Relaxed structures: Fm-3m LiBr(100) on Pnma CuSbS2(001)

3 cells of LiBr(100) on 2 of CuSbS2(001), with [011] along [010]; the film is strained by +4.7% and −2.1% in the plane and −0.7% along its normal. The learned potential PET-MAD placed the film on the substrate, for up to three pairs of terminations. DFT then relaxed up to 6 Å on each side of the interface, with the rest of the substrate held and the rest of the film rigid, and the same atoms of each slab alone.

The interface (21 Br, 16 Cu, 21 Li, 32 S and 16 Sb atoms), relaxed in r2SCAN+rVV10:
106
Lattice="3.7688 0 0 0 12.0849 0 0 0 60.48" pbc="T T F"
Sb 0.948 4.495 7.368
Sb 0.948 10.537 7.368
S 0.947 0.781 7.747
S 0.947 6.824 7.747
Cu 2.834 1.495 8.815
Cu 2.834 7.538 8.815
S 2.831 3.757 8.945
S 2.831 9.799 8.945
S 2.822 0.765 10.98
S 2.822 6.808 10.98
Cu 2.826 4.528 11.079
Cu 2.826 10.571 11.079
S 0.942 3.773 12.138
S 0.942 9.816 12.138
Sb 0.942 1.37 12.622
Sb 0.942 7.412 12.622
Sb 2.827 4.672 14.455
Sb 2.827 10.715 14.455
S 2.827 2.269 14.94
S 2.827 8.311 14.94
Cu 0.942 1.515 16.023
Cu 0.942 7.557 16.023
S 0.942 5.284 16.109
S 0.942 11.327 16.109
S 0.942 2.263 18.176
S 0.942 8.305 18.176
Cu 0.942 4.536 18.262
Cu 0.942 10.579 18.262
S 2.827 5.29 19.346
S 2.827 11.333 19.346
Sb 2.827 1.651 19.83
Sb 2.827 7.694 19.83
Sb 0.942 4.391 21.663
Sb 0.942 10.434 21.663
S 0.942 0.752 22.147
S 0.942 6.795 22.147
Cu 2.827 1.506 23.231
Cu 2.827 7.549 23.231
S 2.827 3.78 23.317
S 2.827 9.822 23.317
S 2.827 0.758 25.384
S 2.827 6.801 25.384
Cu 2.827 4.528 25.47
Cu 2.827 10.57 25.47
S 0.942 3.773 26.553
S 0.942 9.816 26.553
Sb 0.942 1.37 27.038
Sb 0.942 7.412 27.038
Sb 2.827 4.672 28.871
Sb 2.827 10.715 28.871
S 2.827 2.269 29.355
S 2.827 8.311 29.355
Cu 0.942 1.452 30.368
S 0.942 5.323 30.49
Cu 0.942 7.604 30.489
S 0.942 11.282 30.56
S 0.938 2.291 32.467
Cu 0.938 4.547 32.605
S 0.938 8.415 32.614
Cu 0.938 10.686 32.831
S 2.823 5.223 33.643
S 2.822 11.425 33.935
Sb 2.822 1.751 34.086
Sb 2.822 7.535 34.117
Li 2.815 11.387 36.619
Br 0.935 1.547 36.905
Br 0.931 9.541 36.936
Br 0.931 5.647 36.982
Li 2.815 3.729 37.078
Li 2.814 7.637 37.247
Li 0.929 1.495 39.639
Br 2.815 11.631 39.619
Br 2.815 3.565 39.653
Li 0.929 5.59 39.67
Br 2.814 7.614 39.738
Li 0.929 9.697 39.652
Br 0.93 1.562 42.362
Li 2.815 3.576 42.362
Br 0.93 5.59 42.362
Li 2.815 7.604 42.362
Br 0.93 9.618 42.362
Li 2.815 11.632 42.362
Li 0.93 1.562 45.063
Br 2.815 3.576 45.063
Li 0.93 5.59 45.063
Br 2.815 7.604 45.063
Li 0.93 9.618 45.063
Br 2.815 11.632 45.063
Br 0.93 1.562 47.764
Li 2.815 3.576 47.764
Br 0.93 5.59 47.764
Li 2.815 7.604 47.764
Br 0.93 9.618 47.764
Li 2.815 11.632 47.764
Br 2.815 3.571 50.423
Br 2.815 7.6 50.423
Br 2.815 11.628 50.423
Li 0.943 1.57 50.504
Li 0.943 5.598 50.504
Li 0.943 9.626 50.504
Li 2.819 3.579 52.972
Li 2.819 7.607 52.972
Li 2.819 11.635 52.972
Br 0.934 1.557 53.197
Br 0.934 5.586 53.197
Br 0.934 9.614 53.197

The strained slab of Fm-3m LiBr(100) alone (21 Br and 21 Li atoms), relaxed in r2SCAN+rVV10:
42
Lattice="3.7688 0 0 0 12.0849 0 0 0 30.24" pbc="T T F"
Br 0.928 1.57 6.986
Br 0.928 5.599 6.986
Br 0.928 9.627 6.986
Li 2.812 3.588 7.212
Li 2.812 7.616 7.212
Li 2.812 11.645 7.212
Li 0.927 1.575 9.679
Li 0.927 5.603 9.679
Li 0.927 9.632 9.679
Br 2.812 3.586 9.76
Br 2.812 7.615 9.76
Br 2.812 11.643 9.76
Br 0.926 1.575 12.418
Li 2.81 3.589 12.418
Br 0.926 5.603 12.418
Li 2.81 7.617 12.418
Br 0.926 9.631 12.418
Li 2.81 11.645 12.418
Li 0.926 1.575 15.12
Br 2.81 3.589 15.12
Li 0.926 5.603 15.12
Br 2.81 7.617 15.12
Li 0.926 9.631 15.12
Br 2.81 11.645 15.12
Br 0.926 1.575 17.821
Li 2.81 3.589 17.821
Br 0.926 5.603 17.821
Li 2.81 7.617 17.821
Br 0.926 9.631 17.821
Li 2.81 11.645 17.821
Br 2.811 3.585 20.48
Br 2.811 7.613 20.48
Br 2.811 11.641 20.48
Li 0.939 1.583 20.56
Li 0.939 5.611 20.56
Li 0.939 9.639 20.56
Li 2.815 3.592 23.028
Li 2.815 7.62 23.028
Li 2.815 11.648 23.028
Br 0.929 1.571 23.254
Br 0.929 5.599 23.254
Br 0.929 9.627 23.254

The interface (21 Br, 16 Cu, 21 Li, 32 S and 16 Sb atoms), relaxed in r2SCAN+rVV10:
106
Lattice="3.7688 0 0 0 12.0849 0 0 0 60.48" pbc="T T F"
S 0.941 2.344 7.368
S 0.941 8.387 7.368
Cu 0.945 4.447 8.034
Cu 0.945 10.49 8.034
S 2.829 5.472 8.46
S 2.829 11.514 8.46
Sb 2.827 1.809 9.011
Sb 2.827 7.851 9.011
Sb 0.94 4.441 10.993
Sb 0.94 10.484 10.993
S 0.942 0.787 11.453
S 0.942 6.83 11.453
Cu 2.827 1.506 12.519
Cu 2.827 7.549 12.519
S 2.827 3.78 12.605
S 2.827 9.822 12.605
S 2.827 0.758 14.672
S 2.827 6.801 14.672
Cu 2.827 4.528 14.758
Cu 2.827 10.57 14.758
S 0.942 3.773 15.841
S 0.942 9.816 15.841
Sb 0.942 1.37 16.326
Sb 0.942 7.412 16.326
Sb 2.827 4.672 18.159
Sb 2.827 10.715 18.159
S 2.827 2.269 18.643
S 2.827 8.311 18.643
Cu 0.942 1.515 19.726
Cu 0.942 7.557 19.726
S 0.942 5.284 19.813
S 0.942 11.327 19.813
S 0.942 2.263 21.879
S 0.942 8.305 21.879
Cu 0.942 4.536 21.966
Cu 0.942 10.579 21.966
S 2.827 5.29 23.049
S 2.827 11.333 23.049
Sb 2.827 1.651 23.533
Sb 2.827 7.694 23.533
Sb 0.942 4.391 25.366
Sb 0.942 10.434 25.366
S 0.942 0.752 25.851
S 0.942 6.795 25.851
Cu 2.827 1.506 26.934
Cu 2.827 7.549 26.934
S 2.827 3.78 27.02
S 2.827 9.822 27.02
S 2.827 0.758 29.087
S 2.827 6.801 29.087
Cu 2.827 4.528 29.173
Cu 2.827 10.57 29.173
S 0.947 3.785 30.218
S 0.936 9.856 30.265
Sb 0.912 1.389 30.746
Sb 0.941 7.49 30.707
Sb 2.828 4.729 32.517
Sb 2.766 10.839 32.752
S 2.96 2.342 33.029
Cu 0.928 7.447 33.448
S 2.812 8.554 33.604
Cu 1.084 1.666 34.108
S 0.922 5.306 34.14
S 0.881 11.527 34.309
Br 1.894 2.324 36.52
Li 0.726 4.62 36.831
Li 0.711 0.066 37.008
Br 2.608 6.481 36.976
Li 0.705 8.423 37.111
Br 2.599 10.328 37.096
Br 0.58 0.4 39.622
Li 2.439 2.367 39.622
Br 0.584 4.327 39.559
Li 2.534 6.38 39.628
Br 0.667 8.375 39.721
Li 2.541 10.39 39.684
Li 0.616 0.339 42.337
Br 2.501 2.353 42.337
Li 0.616 4.367 42.337
Br 2.501 6.382 42.337
Li 0.616 8.396 42.337
Br 2.501 10.41 42.337
Br 0.616 0.339 45.038
Li 2.501 2.353 45.038
Br 0.616 4.367 45.038
Li 2.501 6.382 45.038
Br 0.616 8.396 45.038
Li 2.501 10.41 45.038
Li 0.616 0.339 47.739
Br 2.501 2.353 47.739
Li 0.616 4.367 47.739
Br 2.501 6.382 47.739
Li 0.616 8.396 47.739
Br 2.501 10.41 47.739
Br 0.617 0.335 50.398
Br 0.617 4.363 50.398
Br 0.617 8.392 50.398
Li 2.514 2.361 50.479
Li 2.514 6.39 50.479
Li 2.514 10.418 50.479
Li 0.621 0.342 52.947
Li 0.621 4.37 52.947
Li 0.621 8.399 52.947
Br 2.504 2.349 53.172
Br 2.504 6.378 53.172
Br 2.504 10.406 53.172
